Relaxed structures: amorphous SiO2/HfO2 with an oxide layer of 50% Na and 50% V

Each slab has the added oxide between SiO2 below and HfO2 above. Learned potentials melted, quenched and relaxed it. DFT then relaxed only its middle, for up to 12 steps.

A slab (Hf24Na4O108Si24V4), relaxed in r2SCAN:
164
Lattice="10.5 0 0 0 10.5 0 0 0 29" pbc="T T F"
O 3.771 7.743 5.169
O 9.585 5.311 5.272
O 9.933 0.17 5.447
O 9.465 2.635 5.395
O 1.26 6.575 5.446
O 5.697 9.625 5.449
O 1.648 9.165 5.546
O 7.476 1.032 5.809
O 9.752 8.157 5.825
O 6.062 6.858 5.94
Si 2.315 7.725 5.865
Si 10.224 6.617 6.01
Si 5.131 8.196 5.956
O 4.958 1.707 6.146
Si 9.016 1.282 6.163
Si 9.757 3.975 6.2
Si 0.182 9.459 6.162
Si 6.038 0.501 6.272
O 5.662 4.224 6.514
O 0.708 3.971 6.917
Si 4.71 3.021 7.084
O 3.136 3.356 7.112
Si 5.891 5.716 7.114
O 8.655 4.036 7.389
O 2.402 7.455 7.475
O 4.741 8.423 7.526
O 9.818 6.382 7.582
O 0.458 9.829 7.738
O 6.136 0.165 7.832
O 9.345 1.273 7.784
Si 1.774 3.389 7.982
O 4.539 5.926 8.005
O 7.151 5.95 8.103
Si 8.667 5.42 8.223
Si 3.788 7.325 8.282
O 1.317 1.88 8.413
Si 0.189 0.711 8.572
O 5.104 2.772 8.628
O 1.892 4.267 9.368
Si 6.112 10.161 9.402
O 8.927 5.521 9.817
O 3.576 7.585 9.791
O 7.067 9.023 9.887
O 4.561 9.928 10.003
O 0.022 0.387 10.148
Si 5.513 2.377 10.113
O 6.468 1.079 10.18
Na 6.77 6.939 10.439
Si 3.591 8.898 10.732
O 4.073 2.019 10.766
O 6.308 3.599 10.798
O 2.087 9.475 10.914
Si 1.733 4.636 10.957
O 2.231 6.123 11.315
Si 0.956 0.008 11.443
O 0.167 4.421 11.401
Si 9.373 5.404 11.376
Na 8.012 0.13 11.775
O 1.765 1.296 11.982
Si 3.112 2.184 12.025
O 2.547 3.699 11.99
O 9.801 6.809 12.091
O 4.032 8.092 12.087
Si 7.228 3.482 12.181
O 8.07 4.918 12.181
O 8.238 2.296 12.26
Si 2.999 6.911 12.562
O 10.419 10.05 12.607
O 1.76 7.841 13.149
O 3.963 1.912 13.348
O 6.075 3.579 13.33
Na 10.047 2.823 13.476
O 3.52 5.84 13.583
V 0.251 7.166 13.588
Si 5.169 2.588 14.216
Si 9.973 10.011 14.246
O 0.695 5.803 14.37
O 8.409 10.323 14.391
O 10.091 8.373 14.607
O 6.029 1.502 14.973
Hf 2.671 4.674 14.991
O 0.383 0.449 15.141
O 5.223 8.025 15.062
O 1.238 3.299 15.213
O 4.348 3.442 15.342
O 8.914 2.358 15.569
Hf 7.623 0.922 15.967
Hf 0.17 2.156 16.411
O 3.188 5.583 16.498
V 5.066 8.601 16.531
O 3.575 9.428 16.71
O 6.547 4.578 16.859
O 6.42 9.836 16.867
Hf 4.949 3.183 17.366
O 6.837 2.042 17.672
O 4.498 1.264 17.766
O 5.144 7.319 17.804
O 9.628 8.666 17.794
O 8.906 0.683 17.852
O 1.067 0.964 17.856
O 2.919 3.277 17.899
O 7.944 6.602 18.016
O 10.169 3.152 18.124
Na 9.993 5.377 18.148
O 1.428 6.574 18.076
Hf 2.893 0.163 18.311
V 6.792 5.341 18.328
Hf 2.928 5.267 18.487
V 10.161 10.01 18.578
Hf 6.035 0.275 18.714
O 4.992 4.701 18.759
O 1.44 9.339 18.967
O 7.777 4.246 19.2
Hf 8.449 2.341 19.305
O 4.358 9.675 19.349
O 6.784 9.069 19.537
Hf 1.317 2.615 19.583
O 1.573 4.525 19.712
Hf 1.284 7.546 19.714
Hf 8.345 7.813 19.666
Hf 5.059 7.857 19.76
O 2.784 1.29 20.012
O 6.895 1.315 20.138
O 3.216 6.811 20.059
O 9.597 9.509 20.074
O 10.12 1.573 20.165
O 6.64 6.595 20.157
O 10.014 6.706 20.152
O 1.352 2.614 21.83
O 4.858 2.613 21.823
O 8.356 2.614 21.826
O 1.357 7.864 21.84
O 4.859 7.865 21.84
O 8.36 7.868 21.841
O 1.356 0.087 22.027
O 4.857 0.085 22.026
O 8.357 0.086 22.034
O 1.358 5.339 22.027
O 4.858 5.339 22.023
O 8.357 5.341 22.028
Hf 3.107 1.203 22.31
Hf 6.606 1.202 22.311
Hf 10.106 1.204 22.316
Hf 3.108 6.456 22.321
Hf 6.607 6.456 22.32
Hf 10.108 6.457 22.322
Hf 1.357 3.867 23.414
Hf 4.857 3.866 23.408
Hf 8.355 3.866 23.412
Hf 1.357 9.121 23.422
Hf 4.856 9.12 23.423
Hf 8.357 9.118 23.426
O 3.108 2.574 23.779
O 6.605 2.572 23.781
O 10.103 2.574 23.787
O 3.108 5.014 23.841
O 6.604 5.013 23.841
O 10.107 5.014 23.842
O 3.107 7.827 23.794
O 6.608 7.824 23.796
O 10.11 7.826 23.797
O 3.107 10.27 23.844
O 6.603 10.267 23.848
O 10.108 10.269 23.848

A slab (Hf24Na4O108Si24V4), relaxed in r2SCAN:
164
Lattice="10.5 0 0 0 10.5 0 0 0 29" pbc="T T F"
O 0.125 0.099 5.18
O 0.422 7.996 5.238
O 2.744 9.601 5.387
O 8.546 9.056 5.484
O 8.246 1.367 5.605
Si 1.164 9.407 5.646
O 8.871 6.288 5.747
O 7.656 3.997 5.789
Si 9.131 0.048 5.887
Si 9.46 7.758 5.968
O 4.395 0.877 6.337
O 6.388 6.367 6.324
O 4.925 8.612 6.402
Si 7.702 5.45 6.523
Si 7.792 2.586 6.594
Si 3.871 9.848 6.572
O 3.899 6.18 7.044
O 3.931 3.467 7.148
Si 5.206 7.167 7.085
O 6.352 2.299 7.248
O 1.158 9.436 7.257
Si 4.771 2.083 7.38
O 9.299 10.493 7.516
O 9.624 7.905 7.603
O 8.867 2.793 7.805
Si 3.706 4.853 7.98
O 7.91 5.144 8.129
Si 10.282 9.322 8.064
O 3.472 9.816 8.16
O 5.641 7.363 8.65
O 2.251 5.004 8.679
O 4.45 1.598 8.893
Si 8.786 3.986 8.916
O 10.233 4.59 9.17
O 4.815 4.941 9.161
Si 3.758 0.239 9.495
O 10.38 9.686 9.618
Na 8.551 0.809 9.881
Si 1.166 4.863 9.865
Si 5.312 6.333 9.853
O 2.259 0.428 10.057
O 8.113 3.382 10.233
O 1.162 6.321 10.541
O 4.157 7.052 10.73
Si 0.972 10.237 10.732
O 1.424 3.574 10.837
O 6.581 5.98 10.766
O 4.665 10.266 10.752
O 0.248 1.074 11.349
O 1.342 8.872 11.497
O 7.852 1.58 11.948
Si 0.695 2.578 11.927
Si 8.223 3.152 11.866
Si 1.148 7.274 11.86
O 9.784 3.325 12.282
Si 6.611 5.739 12.384
Si 4.03 7.173 12.357
Si 4.762 10.219 12.423
O 7.216 4.203 12.599
O 10.314 6.966 12.643
O 2.48 6.842 12.732
O 4.325 8.691 12.832
O 5.07 6.035 12.907
O 8.742 9.629 12.852
O 6.274 10.37 12.906
O 3.873 0.913 13.066
O 7.568 6.779 13.061
Si 7.787 0.406 13.158
O 1.694 2.368 13.151
Hf 8.972 7.899 13.873
O 1.833 10.313 13.928
Si 2.576 1.277 14.032
O 8.225 1.16 14.477
Na 1.233 5.991 14.749
O 0.287 8.157 14.829
O 5.105 4.121 15.198
Na 7.514 4.413 15.216
V 1.043 9.58 15.325
O 2.603 1.764 15.549
O 9.583 3.587 15.491
O 8.802 6.488 15.532
O 7.769 8.792 15.483
O 5.333 0.73 15.573
O 6.262 6.508 15.728
O 10.404 0.177 15.801
O 3.234 6.169 15.854
V 4.835 5.503 16.008
Hf 9.103 1.711 16.22
V 7.71 7.425 16.462
Na 4.576 9.1 16.463
O 7.255 2.49 16.557
O 2.077 9.169 16.575
V 5.768 1.669 16.818
O 0.857 5.271 16.826
Si 10.242 4.133 16.905
O 0.358 2.645 17.314
O 4.516 2.614 17.531
Hf 2.436 2.092 17.623
O 4.744 5.238 17.702
O 6.425 7.885 17.81
O 8.953 4.399 17.875
Hf 2.559 5.909 17.926
O 8.867 7.938 17.873
O 3.585 0.269 18.03
O 8.894 0.498 17.959
O 6.216 0.494 18.093
O 3.703 7.737 18.218
O 2.616 3.954 18.439
Hf 7.509 9.479 18.555
Hf 2.244 9.25 18.694
O 1.33 0.84 18.771
O 1.213 7.16 18.762
O 6.356 2.982 19.451
Hf 4.657 4.018 19.5
Hf 10.065 0.668 19.649
Hf 7.966 4.154 19.596
Hf 5.193 7.299 19.593
Hf 9.987 7.58 19.63
Hf 4.802 0.507 19.659
O 6.28 5.59 19.709
O 0.603 9.312 19.832
O 6.048 9.25 19.908
O 3.647 5.866 20.026
O 3.751 2.227 20.11
O 8.974 2.382 20.125
O 8.745 9.398 20.119
O 8.928 5.935 20.165
O 3.529 9.47 20.197
O 4.849 0.6 21.773
O 10.101 0.601 21.785
O 4.849 4.107 21.779
O 10.1 4.104 21.786
O 4.848 7.6 21.776
O 10.101 7.598 21.785
O 2.322 0.6 21.971
O 7.574 0.601 21.975
O 2.319 4.104 21.966
O 7.574 4.102 21.976
O 2.319 7.597 21.972
O 7.573 7.601 21.978
Hf 3.438 2.353 22.253
Hf 8.691 2.351 22.266
Hf 3.439 5.851 22.258
Hf 8.691 5.853 22.269
Hf 3.437 9.349 22.255
Hf 8.689 9.351 22.267
Hf 0.856 0.599 23.366
Hf 6.099 0.6 23.36
Hf 0.857 4.1 23.367
Hf 6.103 4.101 23.363
Hf 0.854 7.598 23.37
Hf 6.098 7.601 23.364
O 4.806 2.352 23.727
O 10.061 2.351 23.74
O 4.805 5.86 23.737
O 10.058 5.857 23.746
O 4.806 9.352 23.728
O 10.062 9.352 23.739
O 2.004 2.353 23.783
O 7.247 2.351 23.787
O 2.003 5.846 23.79
O 7.247 5.849 23.791
O 2.004 9.348 23.788
O 7.248 9.351 23.791

A slab (Hf24Na4O108Si24V4), relaxed in r2SCAN:
164
Lattice="10.5 0 0 0 10.5 0 0 0 29" pbc="T T F"
O 7.008 1.477 5.368
O 7.602 4.289 5.401
O 7.91 9.407 5.453
O 3.692 1.853 5.568
O 8.846 6.849 5.626
O 3.615 4.779 5.668
O 2.352 7.379 5.744
O 5.194 10.15 5.772
O 0.074 8.82 5.976
Si 6.789 10.482 6.012
Si 7.038 2.917 6.138
O 2.514 9.981 6.07
Si 9.007 8.393 6.179
Si 3.836 0.393 6.322
Si 3.943 3.288 6.322
Si 7.943 5.652 6.273
Si 2.973 6.073 6.491
Si 1.629 8.667 6.464
O 6.534 6.389 6.585
O 5.534 3.272 6.678
O 1.665 5.462 7.242
O 8.116 2.613 7.304
O 4.109 6.675 7.497
O 2.869 3.189 7.552
O 8.678 5.124 7.637
O 6.96 10.434 7.633
O 8.649 8.45 7.777
O 3.984 0.674 7.927
O 0.127 3.354 7.856
Si 5.672 6.67 7.917
Si 1.584 4.051 8.02
O 1.655 8.47 8.09
Si 9.042 3.619 8.152
O 6.181 8.06 8.612
Si 7.398 9.168 8.553
O 5.913 5.393 8.885
O 0.097 10.124 9.402
Si 1.331 9.072 9.536
Si 3.736 0.537 9.551
O 1.928 4.263 9.608
O 8.614 3.551 9.696
O 7.954 9.76 9.931
O 3.007 1.894 10.03
O 2.714 9.824 9.956
O 5.118 0.397 10.411
Si 5.517 5.255 10.438
Si 9.38 10.353 10.448
Si 2.972 3.412 10.517
O 4.481 4.032 10.567
O 0.765 7.915 10.569
O 9.374 1.39 10.793
Si 8.443 2.675 11.049
O 4.771 6.628 10.971
O 6.934 2.136 11.3
O 6.867 5.168 11.339
O 8.719 7.136 11.505
Si 10.113 7.979 11.744
Si 5.84 1.007 11.768
O 9.693 9.549 11.816
O 2.401 3.435 12.031
O 9.101 3.448 12.273
Si 7.594 6.262 12.336
O 6.603 10.315 12.626
O 4.736 1.697 12.715
O 3.065 5.953 12.688
V 4.464 7.066 12.666
O 3.797 8.654 12.72
O 6.268 7.037 12.975
Si 2.131 4.657 13.079
O 0.563 4.986 13.123
O 0.278 7.641 13.169
Si 9.57 4.376 13.534
O 8.423 5.567 13.519
V 7.481 10.046 14.188
Hf 3.656 2.257 14.296
O 2.787 4.087 14.435
Si 3.451 8.669 14.389
O 8.79 8.757 14.4
O 8.171 0.958 14.524
O 4.181 7.249 14.657
O 1.871 8.769 14.735
O 2.016 1.27 14.779
V 10.433 8.283 14.801
O 9.596 3.645 14.906
Na 10.275 1.619 14.994
O 3.966 10.032 15.098
O 6.438 9.738 15.454
O 4.857 2.389 15.741
O 10.464 6.917 15.724
Na 7.623 3.151 15.858
Na 2.337 5.706 15.996
O 0.068 9.767 15.987
Hf 2.052 10.428 16.2
Na 5.521 6.362 16.938
Hf 5.032 9.958 17.038
O 3.183 8.78 17.222
O 6.224 4.23 17.312
O 3.402 0.913 17.437
O 0.839 1.312 17.515
O 3.503 4.479 17.548
O 7.793 6.345 17.48
O 0.741 4.348 17.648
O 8.89 1.424 17.658
O 8.955 4.132 17.68
Hf 9.811 6.107 17.696
Hf 4.857 2.934 17.769
O 6.006 0.982 17.859
O 9.346 8.198 17.858
O 6.032 8.626 17.992
Hf 9.885 10.066 17.983
V 10.201 2.893 18.232
O 1.238 6.656 18.443
Hf 7.325 4.72 19.016
Hf 2.294 4.754 19.041
Hf 7.533 7.787 19.004
O 1.08 9.746 18.964
Hf 2.538 8.138 19.078
Hf 2.296 1.084 19.169
Hf 7.468 1.369 19.186
O 6.244 2.956 19.438
O 0.891 2.821 19.502
O 3.485 2.784 19.493
O 6.32 6.313 19.54
O 8.471 9.977 19.493
O 8.895 2.839 19.639
O 9.048 6.184 19.611
O 3.463 6.4 19.599
O 3.56 9.939 19.637
O 2.407 1.119 21.248
O 7.656 1.101 21.248
O 2.407 4.612 21.242
O 7.656 4.602 21.242
O 2.406 8.121 21.245
O 7.656 8.105 21.246
O 4.936 1.11 21.441
O 10.186 1.112 21.444
O 4.936 4.609 21.438
O 10.186 4.609 21.444
O 4.936 8.113 21.44
O 10.184 8.114 21.445
Hf 3.82 2.86 21.727
Hf 9.072 2.859 21.729
Hf 3.824 6.361 21.723
Hf 9.074 6.358 21.729
Hf 3.819 9.862 21.73
Hf 9.07 9.861 21.732
Hf 1.156 1.114 22.835
Hf 6.405 1.105 22.832
Hf 1.161 4.612 22.83
Hf 6.408 4.604 22.828
Hf 1.158 8.115 22.832
Hf 6.407 8.105 22.831
O 2.454 2.868 23.203
O 7.701 2.853 23.2
O 7.705 6.349 23.201
O 2.457 6.365 23.196
O 7.701 9.85 23.206
O 2.452 9.866 23.205
O 0.011 2.864 23.26
O 5.259 2.858 23.255
O 0.016 6.364 23.255
O 5.263 6.358 23.252
O 0.009 9.867 23.261
O 5.258 9.858 23.258

A slab (Hf24Na4O108Si24V4), relaxed in r2SCAN:
164
Lattice="10.5 0 0 0 10.5 0 0 0 29" pbc="T T F"
O 0.666 5.363 5.191
O 9.705 2.914 5.272
O 4.953 0.424 5.631
O 2.442 7.147 5.56
O 10.183 0.298 5.699
O 7.594 1.298 5.71
O 0.193 8.203 5.797
O 2.316 9.972 5.797
Si 9.18 1.547 6.049
Si 10.303 4.247 6.006
O 4.221 5.457 6.039
Si 0.956 6.766 6.014
O 5.508 2.968 6.166
Si 6.073 1.426 6.313
O 6.653 5.391 6.304
O 4.506 8.368 6.259
Si 0.749 9.684 6.263
Si 3.874 9.891 6.334
O 9.153 5.271 6.465
Si 3.725 6.947 6.496
Si 5.353 4.503 6.683
O 0.578 3.699 7.327
Si 7.882 5.614 7.309
O 9.308 1.839 7.647
O 0.909 6.389 7.613
O 6.154 0.969 7.879
O 0.769 9.697 7.896
O 3.804 10.355 7.898
O 7.91 7.113 7.96
O 3.369 6.848 8.092
O 5.13 4.514 8.304
Si 10.492 2.656 8.423
O 7.689 4.542 8.53
Si 4.909 0.551 8.848
O 1.204 1.643 8.801
Si 2.011 6.292 8.799
Si 1.03 0.091 9.26
Si 6.332 4.761 9.388
O 2.307 4.841 9.485
O 4.495 1.914 9.596
Si 7.76 7.249 9.577
O 9.885 3.39 9.725
O 1.532 7.316 9.932
O 6.479 6.281 9.985
O 4.877 9.907 10.069
O 2.308 10.189 10.146
O 9.187 6.724 10.159
O 7.494 8.7 10.256
O 10.338 0.072 10.385
O 6.24 3.713 10.578
Si 5.078 2.643 10.925
Si 3.549 9.736 11.047
Si 2.524 4.383 11.056
Si 10.147 3.519 11.328
O 1.253 3.51 11.474
O 3.824 3.518 11.452
Si 1.898 7.193 11.496
Si 9.484 6.551 11.749
O 3.09 8.289 11.728
O 2.638 5.803 11.83
Si 9.968 0.521 11.918
O 5.826 1.591 11.88
O 9.488 4.912 11.924
Si 7.661 8.951 11.874
O 9.643 2.127 12.015
O 0.425 7.216 12.219
O 8.601 10.206 12.24
O 3.882 0.05 12.403
O 8.29 7.502 12.41
O 6.234 9.39 12.547
Si 5.422 0.368 12.911
O 0.532 0.072 13.071
Na 4.913 7.468 13.186
O 1.005 4.564 13.844
O 3.805 5.832 14.349
O 5.604 0.803 14.393
V 0.729 0.302 14.886
O 0.821 2.016 15
Na 7.663 0.519 15.237
V 0.903 3.827 15.248
O 6.083 6.802 15.157
O 8.744 7.588 15.151
Na 4.344 2.21 15.648
V 4.825 5.692 15.595
O 2.068 10.083 15.582
Na 0.418 7.016 15.722
O 9.854 10.257 15.702
O 5.654 4.224 15.827
O 9.945 4.506 15.915
O 2.43 4.196 16.005
V 7.471 7.582 16.121
O 6.607 9.103 16.084
O 7.553 6.041 17.346
O 4.307 5.925 17.355
O 4.318 0.63 17.537
O 7.808 0.486 17.654
O 0.835 0.58 17.744
O 0.853 5.836 17.714
O 8.25 8.349 17.682
O 0.838 8.549 17.654
O 4.25 8.613 17.709
O 0.806 3.303 17.843
O 7.834 3.406 17.772
O 4.312 3.386 17.875
Hf 2.543 9.89 17.915
Hf 5.938 9.915 17.903
Hf 6.096 4.51 17.971
Hf 9.639 4.534 17.955
Hf 2.519 4.553 18.039
Hf 9.641 9.92 17.982
Hf 7.819 1.927 19.226
Hf 0.829 7.24 19.201
Hf 4.315 7.244 19.187
Hf 7.815 7.167 19.245
Hf 0.824 1.914 19.291
Hf 4.317 1.932 19.26
O 9.479 6.043 19.344
O 2.622 0.777 19.442
O 6.046 0.823 19.433
O 6.017 6.034 19.371
O 2.671 6.085 19.41
O 9.548 0.803 19.487
O 6.13 8.608 19.545
O 2.545 8.614 19.634
O 2.546 3.313 19.715
O 6.113 3.328 19.687
O 9.57 3.318 19.688
O 9.635 8.61 19.69
O 0.837 7.448 21.34
O 7.83 7.448 21.343
O 0.828 2.197 21.358
O 4.331 2.195 21.353
O 7.83 2.199 21.352
O 4.331 7.446 21.351
O 0.836 4.723 21.542
O 4.334 4.722 21.543
O 7.834 4.726 21.541
O 0.834 9.977 21.537
O 4.335 9.973 21.549
O 7.832 9.976 21.544
Hf 2.584 3.607 21.836
Hf 6.084 3.609 21.832
Hf 9.583 3.611 21.837
Hf 2.583 8.86 21.828
Hf 6.084 8.86 21.834
Hf 9.583 8.863 21.822
Hf 0.833 0.942 22.938
Hf 4.334 0.945 22.938
Hf 7.834 0.947 22.936
Hf 0.837 6.199 22.926
Hf 4.335 6.193 22.933
Hf 7.835 6.198 22.929
O 2.583 2.239 23.312
O 6.081 2.24 23.307
O 9.577 2.243 23.314
O 2.578 7.491 23.303
O 6.087 7.488 23.306
O 9.585 7.494 23.293
O 2.586 5.049 23.358
O 6.085 5.047 23.357
O 9.585 5.054 23.356
O 2.58 10.297 23.357
O 6.086 10.297 23.364
O 9.586 10.299 23.354

A slab (Hf24Na4O108Si24V4), relaxed in r2SCAN:
164
Lattice="10.5 0 0 0 10.5 0 0 0 29" pbc="T T F"
O 9.567 7.525 5.09
O 6.724 8.22 5.069
O 1.742 6.793 5.546
O 4.538 7.1 5.59
Si 8.147 7.855 5.858
Si 5.357 8.448 6.008
Si 0.199 6.823 6.069
O 7.968 3.675 6.239
O 10.166 5.298 6.318
Si 3.17 6.574 6.318
O 4.016 9.436 6.349
O 6.979 1.038 6.531
O 5.403 3.307 6.519
O 3.407 5.007 6.57
O 8.493 9.266 6.64
O 7.877 6.436 6.703
Si 6.842 2.643 6.867
Si 8.683 5.002 6.924
O 6.141 8.973 7.364
Si 7.304 10.127 7.352
Si 4.506 4.257 7.486
O 0.11 7.643 7.471
O 3.148 7.397 7.723
Si 3.329 9.028 7.798
O 1.824 9.548 8.047
O 5.345 5.358 8.399
O 6.963 2.756 8.477
O 3.683 3.305 8.497
O 8.854 4.557 8.498
Si 0.592 8.653 8.634
O 7.638 0.006 8.879
O 9.391 1.949 9.124
O 4.172 9.455 9.114
O 10.077 9.801 9.118
Si 8.371 3.217 9.246
Si 9.059 0.427 9.598
O 0.757 7.665 9.933
Si 5.248 5.765 9.972
Si 3.621 3.29 10.117
O 4.353 7.078 10.165
Na 6.009 0.806 10.41
Si 4.308 8.628 10.512
O 6.702 6.11 10.561
O 4.494 4.55 10.691
O 4.242 1.958 10.771
O 2.162 3.15 10.767
O 8.185 3.488 10.802
O 8.687 0.461 11.161
O 5.684 9.172 11.207
O 9.037 6.893 11.317
Si 0.082 7.435 11.414
O 3.102 8.855 11.557
Si 7.595 6.411 11.885
O 1.233 0.919 12.149
V 2.783 1.952 12.088
O 0.048 8.915 12.058
Si 8.502 3.701 12.392
O 0.857 6.368 12.355
O 3.801 0.583 12.742
O 7.598 5.016 12.746
Si 8.406 0.663 12.76
O 10.001 4.11 12.803
O 6.94 7.561 12.824
Si 6.144 8.967 12.798
Si 0.615 10.156 12.922
O 8.105 2.244 13.029
Si 3.379 9.588 13.011
O 7.107 10.245 13.077
O 3.136 2.99 13.22
Si 0.295 5.359 13.548
O 9.712 0.2 13.626
O 4.731 8.864 13.626
O 1.901 9.481 13.769
O 1.573 4.73 14.332
O 9.824 6.225 14.513
Na 4.994 3.929 15.014
O 4.72 1.593 15.104
O 1.509 2.11 15.285
Si 1.591 3.734 15.667
Na 1.504 8.1 15.659
O 6.635 10.281 15.918
Na 8.852 0.913 16.043
O 7.082 2.321 16.036
O 7.116 4.926 16.073
O 7.398 7.731 16.1
Hf 8.596 6.219 16.182
V 5.729 1.232 16.294
O 0.316 10.196 16.279
O 2.993 10.349 16.342
O 0.234 4.24 16.394
V 1.606 0.78 16.529
O 3.028 3.951 16.481
Hf 6.825 8.976 17.507
Hf 7.105 3.6 17.616
O 9.505 7.434 17.647
O 5.273 2.494 17.69
O 1.285 2.191 17.755
O 5.015 7.946 17.836
O 8.907 2.517 17.877
O 1.816 7.959 17.919
O 5.249 0.016 17.982
O 5.011 5.031 18.107
O 8.679 5.084 18.07
O 8.622 10.14 18.109
V 3.48 4.206 18.316
O 1.686 10.383 18.346
Hf 10.409 3.89 18.383
O 1.857 4.984 18.385
Hf 10.45 9.153 18.382
Hf 3.507 9.258 18.398
O 7.139 7.827 19.226
O 3.385 2.802 19.353
Hf 8.648 1.276 19.541
Hf 5.36 1.407 19.538
O 7.012 2.629 19.538
Hf 5.311 6.647 19.507
Hf 8.74 6.591 19.548
Hf 1.635 1.428 19.633
Hf 1.762 6.705 19.582
O 10.481 2.591 19.93
O 0.006 7.876 19.916
O 3.499 7.9 19.883
O 10.413 0.079 20.005
O 3.543 0.212 19.989
O 10.466 5.335 19.966
O 3.553 5.388 19.989
O 6.926 0.176 20.073
O 6.956 5.48 20.056
O 1.726 1.29 21.689
O 5.237 1.292 21.686
O 8.73 1.297 21.686
O 1.734 6.54 21.681
O 5.229 6.542 21.683
O 8.729 6.545 21.68
O 1.731 4.011 21.877
O 5.23 4.013 21.873
O 8.73 4.018 21.881
O 1.728 9.263 21.878
O 5.23 9.264 21.883
O 8.729 9.268 21.877
Hf 3.48 5.129 22.164
Hf 6.979 5.131 22.163
Hf 10.482 5.129 22.164
Hf 3.479 10.377 22.169
Hf 6.98 10.383 22.171
Hf 10.479 10.383 22.17
Hf 1.729 2.544 23.272
Hf 5.231 2.545 23.268
Hf 8.73 2.545 23.272
Hf 1.729 7.79 23.267
Hf 5.229 7.792 23.27
Hf 8.729 7.795 23.265
O 3.482 1.248 23.638
O 10.477 1.249 23.647
O 6.984 1.25 23.646
O 3.48 6.496 23.639
O 6.979 6.499 23.638
O 10.482 6.499 23.635
O 3.481 3.69 23.694
O 6.978 3.693 23.693
O 10.481 3.692 23.695
O 3.476 8.939 23.697
O 6.98 8.941 23.696
O 10.478 8.94 23.694

A slab (Hf24Na4O108Si24V4), relaxed in r2SCAN:
164
Lattice="10.5 0 0 0 10.5 0 0 0 29" pbc="T T F"
O 8.241 4.316 5.061
O 5.349 4.508 5.194
O 0.232 5.026 5.181
O 10.277 2.437 5.583
O 2.716 5.594 5.595
O 0.695 7.567 5.651
Si 9.689 3.949 5.767
O 0.072 10.287 5.829
Si 6.854 4.629 5.876
O 8.18 1.117 6.023
Si 1.188 6.043 5.998
O 2.595 9.152 6.01
Si 3.985 4.705 6.12
O 5.634 1.477 6.243
Si 0.996 9.025 6.318
Si 9.772 1.103 6.381
O 3.477 3.138 6.358
O 6.851 6.189 6.386
O 5.046 8.304 6.822
Si 7.044 1.832 6.938
O 6.988 3.467 7.027
Si 4.295 1.884 7.055
Si 3.743 9.258 7.159
Si 5.669 6.847 7.325
O 3.729 0.395 7.373
O 9.613 4.097 7.394
O 4.532 5.652 7.37
O 0.929 5.877 7.609
O 0.747 9.041 7.928
O 9.845 1.242 8.033
O 7.288 1.22 8.434
O 4.702 2.615 8.44
Si 10.188 5.199 8.432
O 3.22 8.6 8.552
O 8.946 6.193 8.717
O 6.398 7.083 8.75
Si 8.699 1.421 9.155
Si 1.755 9.015 9.247
Na 2.744 5.94 9.363
Si 7.756 6.848 9.611
O 0.327 4.51 9.745
O 2.655 2.449 9.842
O 8.795 2.875 9.836
Si 4.196 3.083 9.932
O 1.789 10.433 10.002
O 4.281 4.649 10.061
O 8.124 8.331 10.132
O 8.665 0.376 10.35
O 1.417 7.765 10.301
Si 10.095 3.368 10.684
Si 1.928 1.38 10.79
O 7.566 5.843 10.881
O 0.448 2.058 11.021
O 4.935 2.269 11.143
Si 8.708 9.469 11.11
O 10.24 9.208 11.469
Si 0.488 7.798 11.709
Na 6.849 1.332 11.814
O 9.812 6.665 11.787
O 9.488 4.115 11.962
Na 5.23 5.298 11.962
Si 8.683 5.518 12.079
O 2.663 1.212 12.218
O 7.87 9.726 12.452
O 3.475 3.866 12.55
V 3.923 2.365 12.876
O 1.305 7.807 13.074
O 7.7 5.282 13.316
O 5.704 1.886 13.525
V 8.371 9.736 14.22
O 5.784 6.5 14.412
O 9.98 9.1 14.412
Si 0.571 7.84 14.605
O 3.777 2.533 14.681
Si 6.858 5.299 14.733
O 10.262 6.453 14.695
O 8.322 0.74 14.753
O 7.091 8.762 14.808
O 4.407 8.828 14.948
Si 5.368 2.379 15.055
O 6.132 3.894 15.084
Si 5.724 7.937 15.25
O 1.793 8.17 15.615
O 2.731 0.209 15.935
O 7.944 5.538 15.877
V 3.136 9.217 16.197
O 5.753 1.52 16.333
V 9.59 6.013 16.444
Na 8.123 2.759 16.504
O 0.073 4.662 16.585
O 5.848 7.617 16.754
O 10.021 7.662 16.817
O 3.73 9.103 17.88
O 9.17 5.828 18.263
O 1.399 2.608 18.427
O 9.412 2.629 18.402
O 4.206 2.84 18.436
O 6.749 2.956 18.35
O 1.316 9.792 18.374
Hf 5.59 1.246 18.47
O 4.101 6.124 18.541
O 6.288 9.795 18.509
O 9.296 9.83 18.541
O 6.608 6.101 18.562
O 1.187 6.264 18.568
Hf 0.273 4.369 18.72
Hf 5.473 7.837 18.694
Hf 0.179 8.112 18.743
Hf 0.194 0.97 18.907
Hf 5.438 4.502 18.952
Hf 2.824 2.662 19.918
Hf 2.818 9.693 19.893
Hf 7.873 9.782 19.936
Hf 8.097 2.787 19.969
Hf 2.707 6.239 19.961
Hf 8.044 6.177 19.979
O 4.211 0.841 20.081
O 6.918 1.115 20.062
O 6.955 7.962 20.148
O 1.724 4.411 20.154
O 1.668 8.05 20.21
O 1.669 0.914 20.303
O 9.459 7.836 20.327
O 6.914 4.446 20.395
O 9.501 4.449 20.385
O 4.194 8.066 20.359
O 9.431 1.028 20.47
O 4.183 4.417 20.492
O 3.063 2.712 22.072
O 8.312 2.706 22.073
O 3.062 6.207 22.072
O 8.312 6.209 22.072
O 3.061 9.706 22.071
O 8.311 9.708 22.073
O 0.342 2.707 22.268
O 5.591 2.707 22.27
O 0.34 6.203 22.269
O 5.591 6.209 22.268
O 0.338 9.706 22.269
O 5.592 9.708 22.269
Hf 4.479 0.957 22.553
Hf 9.727 0.957 22.555
Hf 4.477 4.458 22.555
Hf 9.727 4.455 22.556
Hf 4.477 7.958 22.554
Hf 9.726 7.954 22.555
Hf 1.815 2.706 23.659
Hf 7.064 2.707 23.659
Hf 1.814 6.204 23.659
Hf 7.063 6.207 23.658
Hf 1.813 9.705 23.656
Hf 7.065 9.707 23.66
O 3.111 0.958 24.024
O 8.362 0.96 24.03
O 3.111 4.46 24.031
O 8.358 4.458 24.027
O 3.112 7.957 24.029
O 8.362 7.957 24.031
O 0.67 0.957 24.082
O 5.919 0.956 24.084
O 0.668 4.455 24.085
O 5.918 4.458 24.083
O 0.67 7.955 24.079
O 5.92 7.959 24.082
